Relaxed structures from a DFT study of the Cu vacancy on Al-terminated C2/m CuAl(110)

They can include metastable forms and reference structures, such as a clean host or a free molecule. Learned potentials proposed many of the starting structures, and made any amorphous part.

A slab (Al91Cu76), relaxed in r2SCAN with the first 77 atoms held:
167
Lattice="16.3583 5.7622 0 -11.5457 11.5244 0 0 0 24" pbc="T T F"
Cu 2.035 2.912 6.5
Cu -6.899 8.674 6.5
Cu -0.576 8.674 6.5
Cu 5.747 8.674 6.5
Cu 12.07 8.674 6.5
Cu -3.187 14.436 6.5
Cu 3.136 14.436 6.5
Al -2.023 4.422 6.949
Al 4.3 4.422 6.949
Al 10.623 4.422 6.949
Al -4.635 10.184 6.949
Al 1.688 10.184 6.949
Al 8.012 10.184 6.949
Al 5.4 15.947 6.949
Al 3.817 1.618 7.41
Al -5.118 7.38 7.41
Al 1.205 7.38 7.41
Al 7.528 7.38 7.41
Al 13.852 7.38 7.41
Al -1.406 13.143 7.41
Al 4.917 13.143 7.41
Al 0.722 4.576 7.87
Al 7.045 4.576 7.87
Al -8.212 10.339 7.87
Al -1.889 10.339 7.87
Al 4.434 10.338 7.87
Al 10.757 10.338 7.87
Al 1.823 16.101 7.87
Cu -3.337 6.087 8.319
Cu 2.986 6.087 8.319
Cu 9.309 6.087 8.319
Cu 15.633 6.087 8.319
Cu -5.948 11.849 8.319
Cu 0.375 11.849 8.319
Cu 6.698 11.849 8.319
Al 1.253 1.687 8.703
Al -1.358 7.449 8.703
Al 4.965 7.449 8.703
Al 11.289 7.449 8.703
Al -3.969 13.211 8.703
Al 2.354 13.211 8.703
Al 8.677 13.211 8.703
Cu -3.384 3.515 8.879
Cu 2.939 3.515 8.879
Cu 9.262 3.515 8.879
Cu -5.995 9.277 8.879
Cu 0.328 9.277 8.879
Cu 6.651 9.277 8.879
Cu 4.04 15.039 8.879
Cu -1.304 4.92 9.288
Cu 5.019 4.92 9.288
Cu 11.342 4.92 9.288
Cu -10.239 10.682 9.288
Cu -3.916 10.682 9.288
Cu 2.408 10.682 9.288
Cu 8.731 10.682 9.288
Cu -5.548 6.326 9.696
Cu 0.775 6.326 9.696
Cu 7.099 6.326 9.696
Cu 13.422 6.326 9.696
Cu -8.159 12.088 9.696
Cu -1.836 12.088 9.696
Cu 4.487 12.088 9.696
Al -1.251 2.392 9.873
Al 5.072 2.392 9.873
Al -3.862 8.154 9.873
Al 2.461 8.154 9.873
Al 8.784 8.154 9.873
Al -0.15 13.916 9.873
Al 6.173 13.916 9.873
Cu 0.728 3.753 10.257
Cu 7.051 3.753 10.257
Cu -8.206 9.516 10.257
Cu -1.883 9.516 10.257
Cu 4.44 9.516 10.257
Cu 10.763 9.516 10.257
Cu 1.829 15.278 10.257
Al 2.969 5.234 10.702
Al -3.288 5.261 10.74
Al 9.332 5.258 10.739
Al -5.911 11.01 10.729
Al 0.401 11.039 10.717
Al 6.722 11.02 10.734
Al 4.118 16.793 10.721
Al 6.229 8.204 11.149
Al 2.538 2.453 11.172
Al -6.393 8.208 11.183
Al -0.068 8.224 11.183
Al 12.55 8.202 11.178
Al -2.71 13.98 11.189
Al 3.646 13.99 11.178
Al 3.116 11.246 11.64
Al -0.552 5.45 11.671
Al 5.758 5.394 11.653
Al 12.066 5.451 11.698
Al -9.513 11.206 11.675
Al -3.195 11.216 11.693
Al 9.462 11.213 11.693
Cu -4.606 6.897 12.103
Cu 1.683 6.89 12.083
Cu 8.009 6.909 12.103
Cu 14.339 6.906 12.102
Cu -7.229 12.649 12.064
Cu 5.389 12.641 12.12
Cu -0.928 12.679 12.081
Al 0.003 2.497 12.271
Al 6.291 2.573 12.404
Al -2.57 8.273 12.381
Al 10.03 8.304 12.371
Al 7.426 14.042 12.36
Al 1.106 14.072 12.358
Al 3.651 8.273 12.54
Cu 7.969 4.373 12.629
Cu -7.266 10.123 12.604
Cu -0.937 10.138 12.582
Cu 5.38 10.083 12.609
Cu 11.73 10.117 12.61
Cu 2.776 15.894 12.598
Cu 1.637 4.296 12.702
Cu 3.711 5.663 13.03
Cu 1.072 11.564 13.142
Cu -2.554 5.725 13.195
Cu 10.02 5.764 13.175
Cu -5.246 11.521 13.182
Cu 7.416 11.504 13.165
Cu 4.815 17.265 13.154
Cu 5.755 7.192 13.427
Cu 1.961 1.47 13.499
Al -2.515 3.158 13.608
Al 3.782 3.157 13.647
Cu -6.959 7.198 13.593
Cu 12.004 7.191 13.624
Al -5.117 8.948 13.621
Al 1.205 8.998 13.594
Cu -3.265 12.971 13.584
Cu 3.098 12.971 13.594
Al -1.42 14.73 13.619
Al 4.91 14.713 13.629
Cu -0.548 7.161 13.689
Al 7.478 8.989 13.65
Cu 3.156 10.411 13.938
Cu 12.154 4.501 14.019
Cu -9.438 10.243 14.003
Cu -3.099 10.248 14.012
Cu 9.531 10.255 14.021
Cu 5.744 4.566 14.131
Al -0.407 4.6 14.299
Al -4.92 6.081 14.531
Al 14.084 6.099 14.533
Al 1.702 6.178 14.517
Al -7.613 11.888 14.522
Al -1.226 11.86 14.513
Al 7.689 6.089 14.555
Al 5.141 11.737 14.565
Al -0.174 1.927 14.871
Al -2.939 7.645 14.977
Al 9.646 7.67 14.966
Al 4.861 9.032 14.99
Al -5.588 13.379 14.996
Al 0.771 13.408 14.954
Al 7.09 13.366 14.96
Al 7.86 3.501 15.062
Al -7.372 9.29 15.057
Al -1.017 9.289 15.061
Al 11.596 9.27 15.074
Al 2.682 15.054 15.075
Al 4.252 6.507 15.277

A slab (Al91Cu76), relaxed in r2SCAN with the first 77 atoms held:
167
Lattice="16.3583 5.7622 0 -11.5457 11.5244 0 0 0 24" pbc="T T F"
Cu 2.035 2.912 6.5
Cu -6.899 8.674 6.5
Cu -0.576 8.674 6.5
Cu 5.747 8.674 6.5
Cu 12.07 8.674 6.5
Cu -3.187 14.436 6.5
Cu 3.136 14.436 6.5
Al -2.023 4.422 6.949
Al 4.3 4.422 6.949
Al 10.623 4.422 6.949
Al -4.635 10.184 6.949
Al 1.688 10.184 6.949
Al 8.012 10.184 6.949
Al 5.4 15.947 6.949
Al 3.817 1.618 7.41
Al -5.118 7.38 7.41
Al 1.205 7.38 7.41
Al 7.528 7.38 7.41
Al 13.852 7.38 7.41
Al -1.406 13.143 7.41
Al 4.917 13.143 7.41
Al 0.722 4.576 7.87
Al 7.045 4.576 7.87
Al -8.212 10.339 7.87
Al -1.889 10.339 7.87
Al 4.434 10.338 7.87
Al 10.757 10.338 7.87
Al 1.823 16.101 7.87
Cu -3.337 6.087 8.319
Cu 2.986 6.087 8.319
Cu 9.309 6.087 8.319
Cu 15.633 6.087 8.319
Cu -5.948 11.849 8.319
Cu 0.375 11.849 8.319
Cu 6.698 11.849 8.319
Al 1.253 1.687 8.703
Al -1.358 7.449 8.703
Al 4.965 7.449 8.703
Al 11.289 7.449 8.703
Al -3.969 13.211 8.703
Al 2.354 13.211 8.703
Al 8.677 13.211 8.703
Cu -3.384 3.515 8.879
Cu 2.939 3.515 8.879
Cu 9.262 3.515 8.879
Cu -5.995 9.277 8.879
Cu 0.328 9.277 8.879
Cu 6.651 9.277 8.879
Cu 4.04 15.039 8.879
Cu -1.304 4.92 9.288
Cu 5.019 4.92 9.288
Cu 11.342 4.92 9.288
Cu -10.239 10.682 9.288
Cu -3.916 10.682 9.288
Cu 2.408 10.682 9.288
Cu 8.731 10.682 9.288
Cu -5.548 6.326 9.696
Cu 0.775 6.326 9.696
Cu 7.099 6.326 9.696
Cu 13.422 6.326 9.696
Cu -8.159 12.088 9.696
Cu -1.836 12.088 9.696
Cu 4.487 12.088 9.696
Al -1.251 2.392 9.873
Al 5.072 2.392 9.873
Al -3.862 8.154 9.873
Al 2.461 8.154 9.873
Al 8.784 8.154 9.873
Al -0.15 13.916 9.873
Al 6.173 13.916 9.873
Cu 0.728 3.753 10.257
Cu 7.051 3.753 10.257
Cu -8.206 9.516 10.257
Cu -1.883 9.516 10.257
Cu 4.44 9.516 10.257
Cu 10.763 9.516 10.257
Cu 1.829 15.278 10.257
Al -3.316 5.241 10.743
Al 3.004 5.248 10.745
Al 9.338 5.262 10.722
Al -5.907 11.03 10.725
Al 0.41 11.029 10.729
Al 6.73 11.027 10.726
Al 4.125 16.775 10.727
Al 2.521 2.455 11.184
Al -6.398 8.203 11.185
Al -0.063 8.22 11.184
Al 6.236 8.206 11.174
Al 12.57 8.2 11.158
Al -2.686 13.977 11.174
Al 3.635 13.977 11.179
Al -0.593 5.46 11.639
Al 5.746 5.449 11.689
Al 12.055 5.429 11.668
Al -9.514 11.214 11.69
Al -3.196 11.218 11.684
Al 3.14 11.212 11.695
Al 9.475 11.198 11.695
Cu -4.62 6.88 12.093
Cu 1.679 6.884 12.125
Cu 8.007 6.891 12.095
Cu 14.346 6.883 12.07
Cu -7.238 12.669 12.079
Cu -0.92 12.662 12.097
Cu 5.409 12.666 12.085
Al 10.03 8.264 12.257
Al -0.022 2.532 12.354
Al 6.338 2.527 12.356
Al -2.587 8.26 12.383
Al 3.71 8.288 12.362
Al 1.105 14.055 12.357
Al 7.438 14.057 12.369
Cu 8 4.358 12.598
Cu -7.257 10.135 12.583
Cu -0.938 10.121 12.593
Cu 5.394 10.11 12.597
Cu 2.771 15.897 12.608
Cu 1.621 4.349 12.662
Cu 11.73 10.036 12.676
Cu -2.612 5.689 13.202
Cu 3.72 5.767 13.16
Cu 10.027 5.751 13.165
Cu -5.23 11.513 13.171
Cu 1.1 11.513 13.163
Cu 7.415 11.51 13.15
Cu 4.798 17.277 13.185
Cu 11.986 7.192 13.494
Cu 1.969 1.46 13.566
Al -2.594 3.104 13.641
Al 3.825 3.212 13.594
Cu -0.597 7.145 13.64
Cu -6.95 7.15 13.613
Cu 5.714 7.217 13.6
Al -5.122 8.935 13.604
Al 1.197 8.961 13.637
Al 7.559 8.954 13.614
Cu -3.243 12.965 13.595
Cu 3.068 12.978 13.59
Al -1.411 14.711 13.619
Al 4.921 14.711 13.618
Cu 5.844 4.509 14.012
Cu 12.146 4.49 14.007
Cu 3.23 10.243 14.021
Cu 9.573 10.221 14.001
Cu -9.423 10.255 14.014
Cu -3.113 10.254 14.002
Al -0.581 4.616 14.247
Al -4.921 5.965 14.519
Al 7.795 6.118 14.524
Al 13.979 6.139 14.545
Al -1.208 11.826 14.527
Al -7.548 11.855 14.513
Al 5.098 11.863 14.509
Al 1.534 6.08 14.607
Al 9.856 7.82 14.825
Al -0.307 1.851 14.979
Al -2.997 7.599 14.979
Al 3.448 7.683 14.983
Al -7.345 9.272 15.043
Al -5.553 13.409 14.953
Al 0.779 13.393 14.958
Al 7.109 13.379 14.96
Al 7.905 3.539 15.074
Al -1.073 9.24 15.057
Al 5.347 9.32 15.079
Al 2.677 15.07 15.067
Al 1.674 3.46 15.194

A slab (Al91Cu76), relaxed in r2SCAN with the first 77 atoms held:
167
Lattice="16.3583 5.7622 0 -11.5457 11.5244 0 0 0 24" pbc="T T F"
Cu 2.035 2.912 6.5
Cu -6.899 8.674 6.5
Cu -0.576 8.674 6.5
Cu 5.747 8.674 6.5
Cu 12.07 8.674 6.5
Cu -3.187 14.436 6.5
Cu 3.136 14.436 6.5
Al -2.023 4.422 6.949
Al 4.3 4.422 6.949
Al 10.623 4.422 6.949
Al -4.635 10.184 6.949
Al 1.688 10.184 6.949
Al 8.012 10.184 6.949
Al 5.4 15.947 6.949
Al 3.817 1.618 7.41
Al -5.118 7.38 7.41
Al 1.205 7.38 7.41
Al 7.528 7.38 7.41
Al 13.852 7.38 7.41
Al -1.406 13.143 7.41
Al 4.917 13.143 7.41
Al 0.722 4.576 7.87
Al 7.045 4.576 7.87
Al -8.212 10.339 7.87
Al -1.889 10.339 7.87
Al 4.434 10.338 7.87
Al 10.757 10.338 7.87
Al 1.823 16.101 7.87
Cu -3.337 6.087 8.319
Cu 2.986 6.087 8.319
Cu 9.309 6.087 8.319
Cu 15.633 6.087 8.319
Cu -5.948 11.849 8.319
Cu 0.375 11.849 8.319
Cu 6.698 11.849 8.319
Al 1.253 1.687 8.703
Al -1.358 7.449 8.703
Al 4.965 7.449 8.703
Al 11.289 7.449 8.703
Al -3.969 13.211 8.703
Al 2.354 13.211 8.703
Al 8.677 13.211 8.703
Cu -3.384 3.515 8.879
Cu 2.939 3.515 8.879
Cu 9.262 3.515 8.879
Cu -5.995 9.277 8.879
Cu 0.328 9.277 8.879
Cu 6.651 9.277 8.879
Cu 4.04 15.039 8.879
Cu -1.304 4.92 9.288
Cu 5.019 4.92 9.288
Cu 11.342 4.92 9.288
Cu -10.239 10.682 9.288
Cu -3.916 10.682 9.288
Cu 2.408 10.682 9.288
Cu 8.731 10.682 9.288
Cu -5.548 6.326 9.696
Cu 0.775 6.326 9.696
Cu 7.099 6.326 9.696
Cu 13.422 6.326 9.696
Cu -8.159 12.088 9.696
Cu -1.836 12.088 9.696
Cu 4.487 12.088 9.696
Al -1.251 2.392 9.873
Al 5.072 2.392 9.873
Al -3.862 8.154 9.873
Al 2.461 8.154 9.873
Al 8.784 8.154 9.873
Al -0.15 13.916 9.873
Al 6.173 13.916 9.873
Cu 0.728 3.753 10.257
Cu 7.051 3.753 10.257
Cu -8.206 9.516 10.257
Cu -1.883 9.516 10.257
Cu 4.44 9.516 10.257
Cu 10.763 9.516 10.257
Cu 1.829 15.278 10.257
Al -3.307 5.266 10.725
Al 9.342 5.263 10.724
Al -5.911 11.017 10.724
Al 0.415 11.035 10.725
Al 6.726 11.022 10.725
Al 4.117 16.787 10.727
Al 2.995 5.233 10.754
Al 2.524 2.439 11.196
Al -6.396 8.211 11.177
Al -0.068 8.222 11.179
Al 6.239 8.204 11.172
Al 12.553 8.199 11.18
Al -2.687 13.976 11.174
Al 3.638 13.974 11.175
Al 5.733 5.439 11.696
Al 12.073 5.44 11.695
Al -0.566 5.462 11.662
Al -9.515 11.203 11.667
Al -3.184 11.211 11.687
Al 3.136 11.211 11.69
Al 9.458 11.211 11.679
Cu -4.62 6.895 12.1
Cu 1.677 6.88 12.09
Cu 8.013 6.895 12.089
Cu 14.332 6.896 12.094
Cu -7.236 12.642 12.084
Cu -0.921 12.657 12.089
Cu 5.409 12.662 12.091
Al -0.029 2.535 12.259
Al 6.326 2.526 12.349
Al -2.594 8.29 12.362
Al 3.701 8.277 12.367
Al 10.031 8.296 12.373
Al 1.104 14.05 12.356
Al 7.432 14.053 12.363
Cu 7.995 4.351 12.594
Cu -7.256 10.116 12.607
Cu -0.925 10.126 12.592
Cu 5.386 10.107 12.594
Cu 11.721 10.111 12.61
Cu 2.774 15.869 12.595
Cu 1.643 4.295 12.737
Cu -2.592 5.727 13.158
Cu 3.691 5.737 13.192
Cu 10.017 5.736 13.157
Cu -5.22 11.528 13.157
Cu 1.1 11.509 13.169
Cu 7.418 11.509 13.154
Cu 4.804 17.253 13.178
Al 3.825 3.21 13.577
Cu -6.953 7.194 13.57
Cu -0.623 7.181 13.621
Cu 5.676 7.204 13.579
Cu 11.975 7.165 13.611
Al 1.208 8.942 13.634
Al -5.119 8.96 13.609
Al 7.524 8.952 13.6
Cu -3.243 12.968 13.583
Cu 3.073 12.971 13.59
Al -1.399 14.714 13.611
Al 4.926 14.705 13.63
Al -2.593 3.144 13.681
Al 1.837 1.403 13.906
Cu 5.828 4.478 14.034
Cu 12.161 4.492 14.013
Cu 3.228 10.246 14.013
Cu -9.403 10.27 14.014
Cu -3.099 10.251 14.008
Cu 9.527 10.266 13.999
Al -0.52 4.591 14.287
Cu -0.548 2.065 14.533
Al -4.926 6.069 14.531
Al 1.506 6.106 14.54
Al 7.689 6.079 14.519
Al 14.086 6.093 14.53
Al -1.21 11.842 14.525
Al 5.1 11.846 14.515
Al -7.436 11.781 14.581
Al -2.948 7.632 14.956
Al 9.681 7.589 14.968
Al 3.434 7.659 14.998
Al -5.548 13.438 14.954
Al 0.775 13.406 14.957
Al 7.104 13.363 14.964
Al 7.929 3.521 15.07
Al -7.341 9.219 15.103
Al -1.033 9.276 15.071
Al 5.328 9.296 15.083
Al 11.535 9.264 15.103
Al 2.689 15.057 15.078

A slab (Al91Cu76), relaxed in r2SCAN with the first 77 atoms held:
167
Lattice="16.3583 5.7622 0 -11.5457 11.5244 0 0 0 24" pbc="T T F"
Cu 2.035 2.912 6.5
Cu -6.899 8.674 6.5
Cu -0.576 8.674 6.5
Cu 5.747 8.674 6.5
Cu 12.07 8.674 6.5
Cu -3.187 14.436 6.5
Cu 3.136 14.436 6.5
Al -2.023 4.422 6.949
Al 4.3 4.422 6.949
Al 10.623 4.422 6.949
Al -4.635 10.184 6.949
Al 1.688 10.184 6.949
Al 8.012 10.184 6.949
Al 5.4 15.947 6.949
Al 3.817 1.618 7.41
Al -5.118 7.38 7.41
Al 1.205 7.38 7.41
Al 7.528 7.38 7.41
Al 13.852 7.38 7.41
Al -1.406 13.143 7.41
Al 4.917 13.143 7.41
Al 0.722 4.576 7.87
Al 7.045 4.576 7.87
Al -8.212 10.339 7.87
Al -1.889 10.339 7.87
Al 4.434 10.338 7.87
Al 10.757 10.338 7.87
Al 1.823 16.101 7.87
Cu -3.337 6.087 8.319
Cu 2.986 6.087 8.319
Cu 9.309 6.087 8.319
Cu 15.633 6.087 8.319
Cu -5.948 11.849 8.319
Cu 0.375 11.849 8.319
Cu 6.698 11.849 8.319
Al 1.253 1.687 8.703
Al -1.358 7.449 8.703
Al 4.965 7.449 8.703
Al 11.289 7.449 8.703
Al -3.969 13.211 8.703
Al 2.354 13.211 8.703
Al 8.677 13.211 8.703
Cu -3.384 3.515 8.879
Cu 2.939 3.515 8.879
Cu 9.262 3.515 8.879
Cu -5.995 9.277 8.879
Cu 0.328 9.277 8.879
Cu 6.651 9.277 8.879
Cu 4.04 15.039 8.879
Cu -1.304 4.92 9.288
Cu 5.019 4.92 9.288
Cu 11.342 4.92 9.288
Cu -10.239 10.682 9.288
Cu -3.916 10.682 9.288
Cu 2.408 10.682 9.288
Cu 8.731 10.682 9.288
Cu -5.548 6.326 9.696
Cu 0.775 6.326 9.696
Cu 7.099 6.326 9.696
Cu 13.422 6.326 9.696
Cu -8.159 12.088 9.696
Cu -1.836 12.088 9.696
Cu 4.487 12.088 9.696
Al -1.251 2.392 9.873
Al 5.072 2.392 9.873
Al -3.862 8.154 9.873
Al 2.461 8.154 9.873
Al 8.784 8.154 9.873
Al -0.15 13.916 9.873
Al 6.173 13.916 9.873
Cu 0.728 3.753 10.257
Cu 7.051 3.753 10.257
Cu -8.206 9.516 10.257
Cu -1.883 9.516 10.257
Cu 4.44 9.516 10.257
Cu 10.763 9.516 10.257
Cu 1.829 15.278 10.257
Al 3.005 5.24 10.745
Al -3.31 5.266 10.721
Al 9.346 5.268 10.726
Al -5.91 11.017 10.724
Al 0.416 11.033 10.725
Al 6.726 11.023 10.727
Al 4.114 16.795 10.721
Al 2.522 2.427 11.186
Al -6.402 8.212 11.174
Al -0.075 8.211 11.182
Al 6.241 8.204 11.176
Al 12.557 8.202 11.173
Al -2.68 13.981 11.172
Al 3.643 13.984 11.179
Al 5.741 5.437 11.694
Al 12.076 5.444 11.693
Al -0.569 5.454 11.685
Al -9.515 11.185 11.661
Al -3.179 11.215 11.687
Al 3.135 11.217 11.688
Al 9.452 11.21 11.681
Cu -4.631 6.907 12.084
Cu 1.692 6.885 12.079
Cu 8.017 6.897 12.091
Cu 14.331 6.898 12.113
Cu -7.233 12.639 12.091
Cu -0.914 12.665 12.087
Cu 5.403 12.662 12.101
Al 6.335 2.526 12.346
Al -0.049 2.552 12.311
Al -2.601 8.297 12.364
Al 3.708 8.276 12.371
Al 10.032 8.297 12.365
Al 1.111 14.056 12.357
Al 7.426 14.054 12.368
Cu 8.007 4.356 12.596
Cu -7.252 10.11 12.61
Cu -0.929 10.13 12.587
Cu 5.382 10.105 12.595
Cu 11.702 10.122 12.587
Cu 2.787 15.882 12.605
Cu 1.693 4.272 12.689
Cu -2.631 5.774 13.133
Cu 0.006 0.024 13.151
Cu 3.693 5.737 13.179
Cu 10.035 5.758 13.162
Cu -5.211 11.53 13.152
Cu 1.099 11.512 13.165
Cu 7.413 11.503 13.157
Al -2.544 3.241 13.594
Al 3.852 3.229 13.551
Cu -6.961 7.192 13.566
Cu -0.632 7.161 13.613
Cu 5.682 7.182 13.587
Cu 12.018 7.202 13.592
Al 1.195 8.935 13.611
Al -5.124 8.962 13.616
Al 7.511 8.951 13.623
Cu -3.235 12.973 13.584
Cu 3.079 12.975 13.588
Al -1.39 14.725 13.605
Al 4.922 14.734 13.633
Al 1.915 1.39 13.88
Cu -0.504 4.504 13.993
Cu 5.847 4.49 14.038
Cu 12.169 4.504 14.015
Cu -3.097 10.249 14.009
Cu 3.203 10.247 14.007
Cu -9.398 10.275 14.013
Cu 9.531 10.251 14.008
Al 1.399 5.968 14.505
Al -4.934 6.079 14.513
Al 7.72 6.085 14.526
Al 14.084 6.107 14.54
Al -1.206 11.84 14.52
Al 5.095 11.815 14.522
Al -7.387 11.735 14.607
Al -0.413 2.178 14.976
Al -2.94 7.62 14.954
Al 3.34 7.583 14.971
Al 9.704 7.627 14.962
Al -5.544 13.447 14.952
Al 0.783 13.403 14.958
Al 7.082 13.353 14.964
Al 7.942 3.522 15.073
Al -7.352 9.185 15.118
Al 5.249 9.236 15.061
Al -1.03 9.264 15.055
Al 11.597 9.279 15.074
Al 2.69 15.058 15.086

A slab (Al91Cu76), relaxed in r2SCAN with the first 77 atoms held:
167
Lattice="16.3583 5.7622 0 -11.5457 11.5244 0 0 0 24" pbc="T T F"
Cu 2.035 2.912 6.5
Cu -6.899 8.674 6.5
Cu -0.576 8.674 6.5
Cu 5.747 8.674 6.5
Cu 12.07 8.674 6.5
Cu -3.187 14.436 6.5
Cu 3.136 14.436 6.5
Al -2.023 4.422 6.949
Al 4.3 4.422 6.949
Al 10.623 4.422 6.949
Al -4.635 10.184 6.949
Al 1.688 10.184 6.949
Al 8.012 10.184 6.949
Al 5.4 15.947 6.949
Al 3.817 1.618 7.41
Al -5.118 7.38 7.41
Al 1.205 7.38 7.41
Al 7.528 7.38 7.41
Al 13.852 7.38 7.41
Al -1.406 13.143 7.41
Al 4.917 13.143 7.41
Al 0.722 4.576 7.87
Al 7.045 4.576 7.87
Al -8.212 10.339 7.87
Al -1.889 10.339 7.87
Al 4.434 10.338 7.87
Al 10.757 10.338 7.87
Al 1.823 16.101 7.87
Cu -3.337 6.087 8.319
Cu 2.986 6.087 8.319
Cu 9.309 6.087 8.319
Cu 15.633 6.087 8.319
Cu -5.948 11.849 8.319
Cu 0.375 11.849 8.319
Cu 6.698 11.849 8.319
Al 1.253 1.687 8.703
Al -1.358 7.449 8.703
Al 4.965 7.449 8.703
Al 11.289 7.449 8.703
Al -3.969 13.211 8.703
Al 2.354 13.211 8.703
Al 8.677 13.211 8.703
Cu -3.384 3.515 8.879
Cu 2.939 3.515 8.879
Cu 9.262 3.515 8.879
Cu -5.995 9.277 8.879
Cu 0.328 9.277 8.879
Cu 6.651 9.277 8.879
Cu 4.04 15.039 8.879
Cu -1.304 4.92 9.288
Cu 5.019 4.92 9.288
Cu 11.342 4.92 9.288
Cu -10.239 10.682 9.288
Cu -3.916 10.682 9.288
Cu 2.408 10.682 9.288
Cu 8.731 10.682 9.288
Cu -5.548 6.326 9.696
Cu 0.775 6.326 9.696
Cu 7.099 6.326 9.696
Cu 13.422 6.326 9.696
Cu -8.159 12.088 9.696
Cu -1.836 12.088 9.696
Cu 4.487 12.088 9.696
Al -1.251 2.392 9.873
Al 5.072 2.392 9.873
Al -3.862 8.154 9.873
Al 2.461 8.154 9.873
Al 8.784 8.154 9.873
Al -0.15 13.916 9.873
Al 6.173 13.916 9.873
Cu 0.728 3.753 10.257
Cu 7.051 3.753 10.257
Cu -8.206 9.516 10.257
Cu -1.883 9.516 10.257
Cu 4.44 9.516 10.257
Cu 10.763 9.516 10.257
Cu 1.829 15.278 10.257
Al 3.005 5.247 10.736
Al -3.31 5.255 10.72
Al 9.345 5.258 10.73
Al -5.917 11.031 10.725
Al 0.42 11.04 10.727
Al 6.729 11.013 10.725
Al 4.12 16.778 10.717
Al 2.498 2.437 11.186
Al -6.394 8.212 11.17
Al -0.068 8.23 11.181
Al 6.241 8.204 11.174
Al 12.554 8.197 11.164
Al -2.695 13.975 11.177
Al 3.636 13.963 11.167
Al -0.583 5.467 11.633
Al 5.738 5.44 11.69
Al 12.083 5.452 11.704
Al -9.513 11.165 11.674
Al -3.193 11.216 11.683
Al 3.141 11.212 11.7
Al 9.462 11.211 11.681
Cu -4.626 6.903 12.093
Cu 1.684 6.9 12.092
Cu 8.014 6.894 12.09
Cu 14.374 6.92 12.064
Cu 5.41 12.649 12.083
Cu -7.248 12.662 12.094
Cu -0.925 12.661 12.087
Al 1.1 14.043 12.34
Al 6.322 2.523 12.352
Al -2.586 8.302 12.371
Al 3.705 8.283 12.365
Al 10.041 8.283 12.368
Al 7.439 14.04 12.355
Al -0.019 2.501 12.556
Cu 1.594 4.371 12.602
Cu 7.988 4.35 12.598
Cu -7.247 10.108 12.596
Cu -0.926 10.146 12.592
Cu 5.39 10.102 12.6
Cu 11.715 10.114 12.601
Cu 2.776 15.85 12.564
Cu -2.614 5.774 13.133
Cu 4.813 17.238 13.149
Cu 3.693 5.727 13.17
Cu 10.022 5.74 13.164
Cu -5.225 11.52 13.161
Cu 1.107 11.533 13.175
Cu 7.422 11.506 13.154
Cu 2.034 1.355 13.506
Al -2.575 3.14 13.563
Al 3.759 3.192 13.643
Cu -6.948 7.188 13.579
Cu -0.59 7.169 13.626
Cu 5.674 7.2 13.579
Cu 11.985 7.17 13.65
Al 7.528 8.946 13.612
Al -5.116 8.963 13.608
Al 1.206 8.965 13.62
Cu -3.242 12.96 13.59
Cu 3.079 12.994 13.604
Al -1.415 14.713 13.619
Al 4.933 14.703 13.597
Cu 5.804 4.465 14.016
Cu 12.156 4.464 13.998
Cu -9.411 10.229 14.011
Cu 3.228 10.248 14.023
Cu -3.095 10.262 14.007
Cu 9.537 10.256 14.002
Al -0.662 4.712 14.303
Al 14.093 6.085 14.393
Al 1.537 6.019 14.548
Al -4.922 6.075 14.531
Al 7.693 6.073 14.517
Al -7.524 11.819 14.535
Al 5.108 11.843 14.514
Al -1.199 11.854 14.534
Al -5.57 13.405 14.946
Al 1.333 3.186 14.963
Al 9.678 7.618 14.969
Al -2.953 7.651 14.966
Al 3.416 7.659 14.984
Al 7.111 13.372 14.954
Al 0.781 13.452 14.95
Al 7.896 3.51 15.07
Al -7.341 9.253 15.077
Al -1.028 9.28 15.062
Al 5.322 9.288 15.089
Al 11.583 9.263 15.084
Al 2.72 15.111 15.073
